Relaxed point defects in ScAlN2 (R-3m)

Each is one defect in a periodic cell, named by the atoms that it adds and removes. Nearby atoms may have rearranged, and its site needn't be the most stable one. Unless it was free, the lattice is the bulk crystal's, which may come from another functional.

One N vacancy (Al20N39Sc20, charge +3), relaxed in r2SCAN:
79
Lattice="0 1.7534 9.8312 -7.5924 -4.3835 4.9156 7.5924 -4.3835 4.9156" pbc="T T T"
Sc 0 -0.001 0.031
Al -1.697 -0.977 2.352
Al 1.693 -0.978 2.354
N -4.559 -2.631 3.575
N -1.5 -2.585 3.585
N 1.501 -2.589 3.586
N 4.553 -2.632 3.577
Sc -3.03 -1.752 4.924
Sc 3.028 -1.752 4.926
Sc -0.001 -1.87 5.037
N -3.044 -3.516 6.249
N -0.002 -3.512 6.247
N -1.503 -0.869 6.232
N 1.499 -0.871 6.232
N -6.109 -3.523 6.318
N 3.041 -3.517 6.25
N 6.108 -3.532 6.332
Al -3.011 -5.266 7.353
Al -0.002 -5.278 7.368
Al 3.008 -5.265 7.355
Al -4.581 -2.645 7.378
Al -1.549 -2.649 7.387
Al 1.544 -2.648 7.387
Al 4.576 -2.646 7.381
Al -0.003 0.004 7.379
N -0.004 -7.017 8.497
N -4.61 -4.386 8.505
N -1.525 -4.385 8.493
N 1.52 -4.385 8.493
N 4.601 -4.389 8.504
N -3.042 -1.755 8.49
N -0.003 -1.752 8.496
N 3.036 -1.751 8.488
Sc -1.532 -6.123 9.809
Sc 1.53 -6.126 9.806
Sc -3.014 -3.513 9.825
Sc -0.002 -3.487 9.821
Sc 3.011 -3.514 9.824
Sc -1.523 -0.884 9.793
Sc 1.517 -0.885 9.796
Sc -5.98 -3.455 9.95
Sc 5.974 -3.456 9.951
N -0.003 -5.225 11.137
N -3.026 -5.258 11.163
N 3.023 -5.258 11.164
N -4.559 -2.634 11.158
N -1.53 -2.613 11.158
N 1.526 -2.615 11.159
N 4.553 -2.634 11.159
N -0.002 0.042 11.243
Al -0.001 -6.811 12.183
Al -4.538 -4.4 12.303
Al 4.533 -4.405 12.303
Al -1.522 -4.343 12.271
Al 1.514 -4.347 12.268
Al -3.046 -1.761 12.276
Al 3.038 -1.762 12.278
Al -0.002 -1.723 12.3
N -1.495 -6.18 13.419
N 1.487 -6.183 13.417
N -6.076 -3.502 13.419
N -3.036 -3.501 13.403
N -0.003 -3.502 13.403
N 3.032 -3.506 13.408
N 6.069 -3.503 13.42
Sc -0.003 -5.275 14.743
Sc -3.04 -5.248 14.724
Sc 3.033 -5.246 14.728
Sc -1.53 -2.655 14.737
Sc 1.526 -2.656 14.738
Sc -4.55 -2.614 14.719
Sc 4.545 -2.614 14.715
N -0.003 -7.039 16.066
N -4.523 -4.403 16.053
N -1.519 -4.385 16.072
N 1.513 -4.385 16.072
N 4.52 -4.406 16.052
Al -1.513 -6.12 17.23
Al 1.507 -6.122 17.229

One N vacancy (Al20N39Sc20, charge +1), loosely relaxed in r2SCAN:
79
Lattice="0 1.7534 9.8312 -7.5924 -4.3835 4.9156 7.5924 -4.3835 4.9156" pbc="T T T"
Al -1.586 -0.914 2.417
Al 1.587 -0.918 2.406
N -4.559 -2.631 3.582
N -1.514 -2.617 3.583
N 1.509 -2.621 3.582
N 4.553 -2.631 3.582
Sc -3.036 -1.753 4.921
Sc -0.002 -1.788 4.943
Sc 3.026 -1.749 4.918
N -3.041 -3.51 6.25
N -0.003 -3.5 6.245
N -1.517 -0.873 6.242
N 1.511 -0.876 6.242
N -6.093 -3.517 6.275
N 3.037 -3.511 6.25
N 6.09 -3.517 6.28
Al -3.031 -5.26 7.369
Al -0.002 -5.263 7.373
Al 3.026 -5.26 7.37
Al -4.565 -2.636 7.379
Al -1.53 -2.631 7.379
Al 1.524 -2.634 7.376
Al 4.558 -2.634 7.377
Al -0.002 0.003 7.362
N -0.002 -7.014 8.495
N -4.574 -4.382 8.5
N -1.521 -4.381 8.499
N 1.517 -4.383 8.498
N 4.567 -4.381 8.503
N -3.038 -1.753 8.498
N -0.002 -1.752 8.497
N 3.034 -1.751 8.498
Sc -1.526 -6.131 9.822
Sc 1.524 -6.132 9.823
Sc -3.033 -3.509 9.833
Sc -0.002 -3.502 9.828
Sc 3.025 -3.512 9.831
Sc -1.518 -0.875 9.819
Sc 1.513 -0.878 9.813
Sc 0 1.752 9.829
Sc -6.052 -3.493 9.857
Sc 6.043 -3.494 9.858
N -3.036 -5.262 11.164
N -0.001 -5.254 11.159
N 3.031 -5.262 11.168
N -4.565 -2.636 11.157
N -1.521 -2.623 11.163
N 1.52 -2.621 11.163
N 4.558 -2.633 11.159
N 0.003 0.02 11.194
Al -0.004 -6.939 12.241
Al -4.553 -4.388 12.292
Al -1.521 -4.373 12.283
Al 1.516 -4.372 12.283
Al 4.548 -4.391 12.296
Al -3.043 -1.758 12.282
Al 3.038 -1.761 12.287
Al -0.001 -1.748 12.293
N 1.51 -6.152 13.416
N -1.517 -6.149 13.409
N -6.075 -3.503 13.409
N -3.038 -3.507 13.41
N -0.004 -3.51 13.41
N 3.033 -3.508 13.415
N 6.071 -3.504 13.413
Sc -3.036 -5.259 14.745
Sc -0.007 -5.272 14.745
Sc 3.033 -5.259 14.745
Sc -4.552 -2.626 14.732
Sc -1.523 -2.642 14.745
Sc 1.515 -2.641 14.746
Sc 4.553 -2.625 14.737
N -0.003 -7.021 16.073
N -4.549 -4.386 16.073
N -1.52 -4.382 16.08
N 1.514 -4.383 16.077
N 4.544 -4.393 16.076
Al -1.516 -6.132 17.208
Al 1.512 -6.132 17.207

One Sc vacancy (Al20N40Sc19, charge -3), loosely relaxed in r2SCAN:
79
Lattice="0 1.7534 9.8312 -7.5924 -4.3835 4.9156 7.5924 -4.3835 4.9156" pbc="T T T"
Al -1.462 -0.857 2.402
Al 1.469 -0.856 2.401
N -4.574 -2.642 3.579
N -1.535 -2.65 3.602
N 1.536 -2.65 3.602
N 4.578 -2.64 3.581
N 0.001 -0.003 3.58
Sc -3.053 -1.758 4.911
Sc 0.001 -1.762 4.917
Sc 3.054 -1.759 4.908
N -1.524 -0.892 6.217
N 1.524 -0.895 6.217
N -6.009 -3.476 6.323
N -3.037 -3.515 6.256
N -0.001 -3.506 6.257
N 3.04 -3.516 6.252
N 6.013 -3.474 6.325
Al -3.029 -5.253 7.378
Al -0.001 -5.255 7.383
Al 3.033 -5.254 7.377
Al -4.554 -2.637 7.373
Al -1.526 -2.616 7.377
Al 1.525 -2.616 7.374
Al 4.557 -2.638 7.37
Al 0.003 0.065 7.42
N 0.001 -6.939 8.421
N -4.536 -4.397 8.521
N -1.515 -4.371 8.499
N 1.516 -4.373 8.498
N 4.536 -4.397 8.524
N -3.035 -1.758 8.491
N 3.037 -1.761 8.489
N 0.001 -1.738 8.495
Sc -1.447 -6.236 9.835
Sc 1.455 -6.234 9.835
Sc -6.052 -3.51 9.829
Sc -3.013 -3.511 9.834
Sc 0.003 -3.51 9.833
Sc 3.013 -3.507 9.829
Sc 6.057 -3.51 9.829
Sc -1.464 -0.781 9.827
Sc 1.467 -0.78 9.829
N -4.535 -2.623 11.139
N 4.539 -2.626 11.141
N -3.031 -5.262 11.169
N 0.005 -5.276 11.171
N 3.032 -5.262 11.173
N -1.515 -2.643 11.164
N 1.52 -2.645 11.168
N 0.002 -0.083 11.237
Al 0.002 -7.083 12.235
Al -4.55 -4.385 12.288
Al -1.524 -4.403 12.287
Al 1.528 -4.4 12.292
Al 4.554 -4.384 12.291
Al -3.034 -1.767 12.29
Al 0.002 -1.764 12.281
Al 3.037 -1.768 12.292
N -6.007 -3.548 13.332
N 6.015 -3.545 13.334
N -1.521 -6.125 13.442
N 1.524 -6.127 13.445
N -3.036 -3.509 13.409
N -0.002 -3.511 13.407
N 3.039 -3.504 13.413
Sc 0 -5.255 14.745
Sc -4.676 -2.639 14.748
Sc -1.546 -2.634 14.745
Sc 1.543 -2.635 14.75
Sc 4.684 -2.642 14.748
Sc -3.051 -5.262 14.754
Sc 3.053 -5.263 14.754
N 0.004 -7.017 16.075
N -4.566 -4.384 16.089
N -1.534 -4.37 16.061
N 1.536 -4.369 16.062
N 4.572 -4.382 16.089
Al -1.461 -6.166 17.255
Al 1.465 -6.165 17.255

One interstitial N atom (Al20N41Sc20, charge +1), loosely relaxed in r2SCAN:
81
Lattice="0 1.7534 9.8312 -7.5924 -4.3835 4.9156 7.5924 -4.3835 4.9156" pbc="T T T"
Al -1.502 -0.914 2.432
Al 1.533 -0.856 2.455
N -4.534 -2.624 3.584
N -1.494 -2.644 3.584
N 1.509 -2.638 3.619
N 4.587 -2.626 3.588
N 0.062 -0.039 3.559
Sc -7.565 -4.396 4.937
Sc -4.547 -4.371 4.93
Sc -1.49 -4.379 4.926
Sc 1.542 -4.411 4.945
Sc -2.996 -1.761 4.939
Sc 0.023 -1.777 4.935
Sc 3.059 -1.755 4.946
N 6.098 -3.518 6.245
N -6.062 -3.49 6.259
N -3.015 -3.526 6.257
N 0.032 -3.548 6.262
N 3.059 -3.519 6.252
N -1.45 -0.988 6.27
N 1.541 -0.886 6.259
Al 4.58 -2.652 7.339
Al -3.039 -5.281 7.365
Al 0.034 -5.263 7.384
Al 3.072 -5.293 7.36
Al -4.544 -2.671 7.388
Al -1.469 -2.681 7.372
Al 1.527 -2.629 7.369
Al -0.002 -0.027 7.374
N 0.045 -7.008 8.514
N -4.539 -4.386 8.52
N -1.488 -4.4 8.501
N 1.538 -4.398 8.499
N 4.579 -4.397 8.474
N -3.019 -1.806 8.534
N 0.03 -1.774 8.517
N 3.058 -1.759 8.479
Sc 6.189 -3.56 9.679
Sc 3.007 -3.543 9.713
Sc 1.545 -6.15 9.842
Sc -6.037 -3.518 9.839
Sc -3.013 -3.526 9.838
Sc 0.016 -3.512 9.835
Sc 1.551 -0.875 9.842
Sc -1.493 -6.135 9.856
Sc -1.484 -0.897 9.857
N -3.011 -5.27 11.167
N 0.025 -5.263 11.174
N 3.057 -5.28 11.162
N 4.77 -3.252 11.201
N -4.546 -2.645 11.169
N -1.495 -2.644 11.169
N 1.53 -2.637 11.164
N 4.15 -2.163 11.194
N 0.012 -0.014 11.168
Al 0.051 -6.998 12.259
Al -4.567 -4.368 12.273
Al -1.468 -4.368 12.267
Al 1.564 -4.381 12.296
Al -3.021 -1.75 12.303
Al -0.008 -1.765 12.303
Al 4.585 -4.612 12.401
Al 2.873 -1.65 12.396
N 1.54 -6.154 13.421
N -1.5 -6.15 13.409
N -6.055 -3.506 13.41
N -3.023 -3.46 13.392
N 0.013 -3.514 13.419
N 3.04 -3.535 13.437
N 6.111 -3.518 13.425
Sc -3.007 -5.168 14.587
Sc 0.018 -5.273 14.743
Sc 4.569 -2.646 14.708
Sc 3.049 -5.274 14.773
N -0.018 -7.027 16.079
N -1.514 -4.426 16.078
N 1.533 -4.409 16.091
N 4.578 -4.4 16.085
N -4.599 -4.304 16.095
Al 1.56 -6.148 17.221
Al -1.346 -6.056 17.285

One interstitial N atom (Al20N41Sc20, charge +3), loosely relaxed in r2SCAN:
81
Lattice="0 1.7534 9.8312 -7.5924 -4.3835 4.9156 7.5924 -4.3835 4.9156" pbc="T T T"
Al -1.541 -0.916 2.396
Al 1.519 -0.883 2.43
N 4.521 -2.668 3.534
N 0.051 -0.027 3.506
N -4.545 -2.621 3.59
N -1.538 -2.613 3.588
N 1.486 -2.627 3.584
Sc -4.553 -4.374 4.912
Sc -1.526 -4.358 4.916
Sc 1.493 -4.382 4.939
Sc 4.557 -4.376 4.923
Sc 0.022 -1.755 4.86
Sc -3.063 -1.691 4.911
Sc 3.031 -1.742 4.911
N -6.08 -3.537 6.236
N -3.024 -3.471 6.247
N -0.033 -3.473 6.249
N 3.012 -3.498 6.221
N 6.082 -3.508 6.212
N 1.5 -0.881 6.239
N -1.439 -0.597 6.202
Al 4.507 -2.622 7.31
Al -3.043 -5.302 7.365
Al -0.012 -5.281 7.381
Al 3.038 -5.242 7.362
Al -4.592 -2.674 7.371
Al 1.497 -2.62 7.364
Al 0.036 0.063 7.38
Al -1.526 -2.771 7.452
N 4.559 -4.378 8.367
N -0.006 -7.029 8.489
N -4.557 -4.399 8.476
N -1.517 -4.415 8.506
N 1.531 -4.382 8.5
N -3.048 -1.801 8.514
N -0.03 -1.766 8.456
N 3.042 -1.772 8.498
Sc 6.207 -3.424 9.477
Sc -1.52 -6.157 9.817
Sc 1.516 -6.148 9.806
Sc 3.078 -3.557 9.818
Sc -6.059 -3.5 9.832
Sc 0.023 -3.525 9.838
Sc -1.501 -0.902 9.84
Sc 1.532 -0.9 9.819
Sc -0.007 1.73 9.835
Sc -3.041 -3.535 9.852
N 4.982 -4.138 10.959
N -3.06 -5.27 11.145
N 4.834 -2.703 11.123
N 2.882 -5.356 11.227
N -0.022 -5.264 11.152
N -4.552 -2.645 11.181
N -1.514 -2.644 11.172
N 1.569 -2.644 11.16
N -0.001 -0.033 11.151
Al 0.054 -6.985 12.204
Al -4.57 -4.386 12.283
Al -1.518 -4.369 12.269
Al 1.474 -4.409 12.289
Al -3.037 -1.751 12.304
Al -0.017 -1.766 12.285
Al 2.928 -1.708 12.357
Al 4.314 -4.532 12.615
N -1.513 -6.074 13.337
N 1.494 -6.15 13.434
N -6.073 -3.51 13.407
N -3.045 -3.511 13.413
N -0.007 -3.497 13.4
N 2.996 -3.504 13.433
N 6.04 -3.538 13.427
Sc -3.028 -5.219 14.68
Sc 0.004 -5.235 14.748
Sc 2.982 -5.297 14.859
N 0.032 -6.995 16.05
N -4.542 -4.424 16.066
N -1.533 -4.395 16.071
N 1.506 -4.368 16.101
N 4.548 -4.41 16.055
Al -1.437 -6.149 17.205
Al 1.509 -6.15 17.218

One interstitial N atom (Al20N41Sc20, charge -1), loosely relaxed in r2SCAN:
81
Lattice="0 1.7534 9.8312 -7.5924 -4.3835 4.9156 7.5924 -4.3835 4.9156" pbc="T T T"
Al -1.518 -0.877 2.466
Al 1.516 -0.868 2.451
N -4.532 -2.622 3.585
N -1.501 -2.621 3.586
N 1.552 -2.644 3.577
N 4.574 -2.591 3.608
N 0.013 -0.011 3.578
Sc -4.544 -4.359 4.926
Sc -1.488 -4.355 4.926
Sc 0.012 -1.748 4.917
Sc 3.057 -1.745 4.919
Sc -3.017 -1.703 4.985
N 3.057 -3.507 6.228
N 6.092 -3.508 6.228
N 1.537 -0.875 6.249
N -6.096 -3.538 6.253
N -3.018 -3.525 6.267
N 0.059 -3.545 6.258
N -1.405 -1.063 6.287
Al 4.575 -2.639 7.341
Al 0.039 -5.256 7.364
Al 3.073 -5.258 7.383
Al -3.018 -5.24 7.367
Al -4.587 -2.692 7.381
Al -1.451 -2.691 7.379
Al 1.546 -2.637 7.368
Al -0.022 -0.038 7.373
N 4.575 -4.383 8.425
N 0.01 -7.025 8.487
N -4.555 -4.38 8.512
N -1.484 -4.38 8.51
N 1.546 -4.395 8.489
N 0.042 -1.771 8.531
N 3.052 -1.726 8.458
N -3.021 -1.825 8.571
Sc -1.493 -6.133 9.828
Sc 1.546 -6.134 9.835
Sc -6.083 -3.507 9.841
Sc 0.052 -3.514 9.837
Sc 3.071 -3.471 9.809
Sc 6.078 -3.468 9.804
Sc 1.549 -0.87 9.827
Sc 0.005 1.743 9.83
Sc -3.017 -3.516 9.854
Sc -1.477 -0.903 9.887
N 4.579 -3.585 11.099
N 4.574 -2.209 11.131
N 2.963 -5.441 11.21
N -3.015 -5.261 11.162
N 0.02 -5.259 11.164
N -4.555 -2.646 11.175
N -1.477 -2.647 11.174
N 1.572 -2.63 11.181
N 0.022 -0.017 11.172
Al 0.01 -7.017 12.282
Al -4.567 -4.371 12.268
Al -1.469 -4.373 12.269
Al 1.571 -4.417 12.292
Al 0.034 -1.763 12.304
Al -3.017 -1.737 12.322
Al 3.033 -1.651 12.279
Al 4.555 -4.64 12.478
N 1.51 -6.156 13.445
N -1.494 -6.109 13.373
N 3.065 -3.563 13.44
N 6.079 -3.557 13.439
N -6.064 -3.505 13.414
N 0.027 -3.505 13.417
N -3.016 -3.443 13.386
Sc -3.019 -5.163 14.633
Sc 0.008 -5.247 14.747
Sc 1.553 -2.632 14.744
Sc 4.575 -2.647 14.704
Sc 3.029 -5.282 14.809
N -0.017 -7.016 16.095
N 1.534 -4.4 16.092
N 4.575 -4.404 16.08
N -4.565 -4.319 16.084
N -1.479 -4.324 16.084
Al 1.523 -6.148 17.217
Al -1.479 -6.044 17.192

One interstitial N atom (Al20N41Sc20, charge -3), loosely relaxed in r2SCAN:
81
Lattice="0 1.7534 9.8312 -7.5924 -4.3835 4.9156 7.5924 -4.3835 4.9156" pbc="T T T"
Al 1.502 -0.863 2.411
Al -1.535 -0.875 2.468
N 1.566 -2.657 3.535
N -4.562 -2.635 3.543
N -1.504 -2.637 3.543
N 0.002 -0.006 3.546
N 4.557 -2.575 3.611
Sc 0.039 -1.779 4.841
Sc -1.511 -4.368 4.9
Sc 4.555 -4.355 4.947
Sc 3.038 -1.741 4.907
Sc -3.027 -1.717 4.999
N -6.127 -3.563 6.23
N 0.056 -3.578 6.234
N 3.027 -3.498 6.212
N 6.084 -3.498 6.211
N 1.603 -0.863 6.243
N -3.038 -3.51 6.256
N -1.101 -1.125 6.273
Al 0.021 -5.259 7.328
Al -3.038 -5.23 7.348
Al -4.639 -2.65 7.343
Al 0.065 -0.06 7.345
Al 3.053 -5.257 7.391
Al -1.434 -2.66 7.35
Al 1.559 -2.652 7.373
Al 4.554 -2.644 7.388
N 4.557 -4.387 8.341
N -0.045 -7.036 8.451
N -4.563 -4.366 8.483
N -1.509 -4.368 8.484
N 1.525 -4.394 8.469
N -3.032 -1.754 8.512
N 0.056 -1.782 8.542
N 3.046 -1.753 8.469
Sc 1.493 -6.166 9.764
Sc -1.518 -6.122 9.819
Sc -6.096 -3.517 9.814
Sc -3.034 -3.491 9.806
Sc 0.035 -3.521 9.816
Sc 1.549 -0.894 9.818
Sc 6.044 -3.533 9.911
Sc -1.485 -0.901 9.866
Sc 3.091 -3.54 9.952
N 4.598 -4.404 10.876
N -4.56 -2.64 11.148
N -1.515 -2.641 11.144
N 0 -0.015 11.144
N 2.641 -5.478 11.185
N -0.08 -5.25 11.158
N -3.036 -5.243 11.152
N 1.514 -2.629 11.181
N 4.539 -2.175 11.183
Al -0.038 -7.03 12.281
Al -4.542 -4.384 12.253
Al -1.532 -4.384 12.253
Al 1.452 -4.446 12.267
Al 0.014 -1.767 12.27
Al -3.036 -1.731 12.301
Al 3.058 -1.668 12.266
Al 4.548 -4.399 12.599
N -1.524 -6.132 13.381
N -6.073 -3.511 13.395
N -0.003 -3.514 13.394
N 3.052 -3.534 13.439
N 6.049 -3.523 13.435
N -3.036 -3.448 13.37
N 1.468 -6.161 13.451
Sc -0.026 -5.275 14.736
Sc -3.033 -5.226 14.673
Sc -4.554 -2.617 14.727
Sc 1.531 -2.628 14.722
Sc 7.586 -2.634 14.72
Sc 3.01 -5.279 14.784
N 0.001 -7.023 16.094
N 1.519 -4.406 16.065
N 4.558 -4.405 16.051
N -4.595 -4.302 16.067
N -1.482 -4.314 16.063
Al 1.505 -6.15 17.186
Al -1.551 -6.063 17.18

One interstitial N atom (Al20N41Sc20, charge +2, atomic moments summing to 0.8 μB), loosely relaxed in r2SCAN:
81
Lattice="0 1.7534 9.8312 -7.5924 -4.3835 4.9156 7.5924 -4.3835 4.9156" pbc="T T T"
Sc 0.02 -0.018 0.025
Al -1.503 -0.917 2.421
Al 1.532 -0.852 2.455
N -4.534 -2.626 3.586
N -1.498 -2.644 3.587
N 1.497 -2.628 3.626
N 4.576 -2.642 3.562
N 0.056 -0.035 3.56
Sc -4.55 -4.366 4.932
Sc -1.488 -4.38 4.93
Sc -3.002 -1.77 4.929
Sc 0.026 -1.782 4.943
Sc 3.056 -1.754 4.953
N 6.095 -3.52 6.243
N -6.063 -3.49 6.254
N -3.017 -3.53 6.261
N 0.027 -3.547 6.263
N 3.059 -3.523 6.252
N -1.466 -0.979 6.265
N 1.543 -0.889 6.263
Al 4.58 -2.652 7.347
Al -3.04 -5.284 7.364
Al 0.034 -5.262 7.386
Al 3.07 -5.294 7.358
Al -4.543 -2.677 7.394
Al -1.473 -2.69 7.377
Al 1.526 -2.632 7.365
Al 0 -0.025 7.367
N 0.052 -7.005 8.525
N -4.543 -4.391 8.518
N -1.49 -4.408 8.505
N 1.536 -4.394 8.501
N 4.581 -4.388 8.497
N -3.018 -1.821 8.545
N 0.025 -1.774 8.513
N 3.063 -1.762 8.498
Sc 2.985 -3.557 9.71
Sc 6.213 -3.578 9.66
Sc 1.548 -6.146 9.846
Sc -6.032 -3.514 9.839
Sc -3.013 -3.537 9.84
Sc 0.01 -3.512 9.833
Sc 1.539 -0.869 9.831
Sc -1.497 -6.137 9.862
Sc -1.484 -0.901 9.856
N -3.014 -5.274 11.169
N 0.024 -5.264 11.173
N 3.076 -5.262 11.17
N 4.808 -3.202 11.225
N -4.544 -2.646 11.17
N -1.493 -2.642 11.167
N 1.55 -2.629 11.169
N 4.207 -2.162 11.214
N 0.008 -0.009 11.166
Al 0.052 -6.993 12.258
Al -4.571 -4.366 12.269
Al -1.462 -4.368 12.262
Al 1.567 -4.375 12.302
Al -0.017 -1.762 12.308
Al -3.022 -1.749 12.299
Al 4.594 -4.658 12.395
Al 2.839 -1.622 12.388
N -1.507 -6.153 13.414
N 1.542 -6.154 13.418
N -6.059 -3.505 13.409
N -3.023 -3.466 13.388
N 0.013 -3.513 13.416
N 3.047 -3.53 13.424
N 6.095 -3.521 13.394
Sc -3.016 -5.134 14.57
Sc 0.015 -5.273 14.738
Sc 4.568 -2.652 14.703
Sc 3.043 -5.274 14.773
Sc 1.538 -2.666 14.778
N -0.022 -7.027 16.075
N -1.519 -4.432 16.074
N 1.534 -4.408 16.096
N 4.578 -4.397 16.086
N -4.6 -4.319 16.088
Al 1.567 -6.146 17.223
Al -1.317 -6.04 17.293

One interstitial Sc atom (Al20N40Sc21, charge +3), loosely relaxed in r2SCAN:
81
Lattice="0 1.7534 9.8312 -7.5924 -4.3835 4.9156 7.5924 -4.3835 4.9156" pbc="T T T"
Al -1.518 -0.978 2.373
Al 1.517 -0.887 2.45
N 0.046 -0.031 3.523
N -4.557 -2.639 3.575
N -1.519 -2.63 3.566
N 1.527 -2.641 3.576
N 4.558 -2.582 3.601
Sc -7.579 -4.384 4.942
Sc -1.518 -4.362 4.898
Sc 4.548 -4.382 4.939
Sc -3.047 -1.778 4.896
Sc 0.013 -1.779 4.889
Sc 3.039 -1.752 4.875
N -6.073 -3.506 6.23
N -3.055 -3.501 6.246
N 0.018 -3.504 6.247
N 3.038 -3.51 6.232
N -1.505 -1.013 6.196
N 1.6 -0.918 6.224
N 6.074 -3.504 6.259
Al 4.475 -2.591 7.299
Al 3.042 -5.271 7.37
Al -3.082 -5.17 7.369
Al 0.047 -5.169 7.369
Al -4.613 -2.712 7.368
Al -1.516 -2.676 7.356
Al 1.572 -2.704 7.368
Al 0.48 -0.276 7.517
N 4.511 -4.411 8.447
N 0.005 -6.962 8.518
N -4.573 -4.379 8.489
N -1.52 -4.364 8.502
N 1.533 -4.38 8.491
N -3.09 -1.794 8.519
N 0.053 -1.792 8.514
N 3.05 -1.757 8.496
Sc 6.081 -3.508 9.315
Sc 1.52 -6.134 9.791
Sc -6.061 -3.507 9.821
Sc -3.039 -3.508 9.833
Sc 0.002 -3.507 9.831
Sc 3.022 -3.507 9.817
Sc -1.518 -0.919 9.83
Sc -1.517 -6.091 9.927
Sc 1.56 -0.906 9.939
N 2.956 -5.305 11.141
N 4.446 -2.56 11.129
N -3.043 -5.253 11.163
N 0.008 -5.251 11.164
N -4.554 -2.651 11.18
N -1.52 -2.644 11.161
N 1.51 -2.647 11.181
N 0.001 -0.023 11.156
Sc 6.054 -3.527 11.699
Al 0.083 -6.97 12.213
Al -4.456 -4.376 12.288
Al -1.521 -4.353 12.295
Al 1.411 -4.37 12.291
Al -3.028 -1.768 12.294
Al -0.01 -1.768 12.29
Al 3.013 -1.743 12.298
Al 4.049 -4.673 12.45
N -1.517 -6.081 13.364
N 1.504 -6.142 13.415
N -6.022 -3.527 13.436
N -3.022 -3.503 13.411
N -0.018 -3.503 13.411
N 2.979 -3.533 13.444
N 6.078 -3.521 13.608
Sc -3.041 -5.24 14.731
Sc 0.006 -5.239 14.732
Sc -4.546 -2.631 14.742
Sc 1.511 -2.63 14.745
Sc 2.991 -5.29 14.866
N 0.084 -6.953 16.055
N -4.551 -4.368 16.093
N 1.513 -4.371 16.097
N 4.557 -4.408 16.073
N -1.519 -4.284 16.06
Al 1.54 -6.132 17.22
Al -1.51 -5.591 17.336

N in place of one Sc atom (Al20N41Sc19, charge +2), loosely relaxed in r2SCAN:
80
Lattice="0 1.7534 9.8312 -7.5924 -4.3835 4.9156 7.5924 -4.3835 4.9156" pbc="T T T"
Al -1.585 -0.763 2.445
Al 1.577 -0.766 2.44
N -1.489 -2.635 3.516
N 1.481 -2.624 3.51
N -0.006 -0.017 3.536
N -4.587 -2.658 3.589
N 4.581 -2.656 3.591
Sc -0.009 -1.765 4.831
Sc -1.543 -4.394 4.938
Sc 1.539 -4.397 4.936
Sc -3.054 -1.77 4.887
Sc 3.049 -1.775 4.885
Sc -4.605 -4.369 4.997
Sc 4.601 -4.367 4.996
N -3.03 -3.493 6.247
N 0 -3.486 6.227
N 3.027 -3.492 6.245
N -5.987 -3.457 6.337
N 5.981 -3.454 6.336
N -1.531 -0.855 6.279
N 1.536 -0.853 6.283
Al -0.001 -0.067 7.273
Al 3.002 -5.255 7.386
Al -3.007 -5.25 7.384
Al -0.002 -5.225 7.371
Al -4.568 -2.617 7.381
Al -1.509 -2.618 7.359
Al 1.506 -2.62 7.359
Al 4.564 -2.615 7.382
N -0.004 -6.9 8.4
N -4.529 -4.386 8.53
N -1.525 -4.363 8.489
N 1.521 -4.365 8.49
N 4.523 -4.389 8.532
N -3.023 -1.707 8.5
N -0.002 -1.724 8.502
N 3.019 -1.714 8.502
N -0.004 0.918 9.507
Sc -1.464 -6.246 9.834
Sc 1.455 -6.247 9.832
Sc -0.001 -3.55 9.802
Sc -3.017 -3.549 9.806
Sc 3.014 -3.549 9.802
Sc -6.061 -3.488 9.851
Sc 6.057 -3.49 9.856
Sc -1.572 -0.96 9.865
Sc 1.566 -0.958 9.862
N -0.002 0.424 10.764
N -3.011 -5.259 11.142
N 3.009 -5.266 11.146
N -0.001 -5.279 11.173
N -4.588 -2.665 11.237
N 4.584 -2.668 11.245
N -1.492 -2.626 11.176
N 1.492 -2.627 11.175
Al -0.001 -7.089 12.233
Al -4.389 -4.459 12.186
Al 4.382 -4.458 12.192
Al -1.501 -4.446 12.29
Al 1.501 -4.448 12.289
Al -3.076 -1.775 12.313
Al 3.069 -1.775 12.314
Al -0.002 -1.962 12.392
N -3.084 -3.516 13.416
N -0.002 -3.546 13.432
N 3.074 -3.517 13.419
N -1.542 -6.128 13.453
N 1.535 -6.129 13.453
N -6.446 -3.409 13.711
N 6.438 -3.416 13.712
Sc -0.002 -5.267 14.723
Sc 3.035 -5.252 14.772
Sc -3.04 -5.248 14.769
N -0.002 -7.023 16.103
N -4.563 -4.383 16.094
N -1.536 -4.364 16.055
N 1.531 -4.362 16.055
N 4.56 -4.381 16.096
Al -1.442 -6.033 17.201
Al 1.437 -6.035 17.202
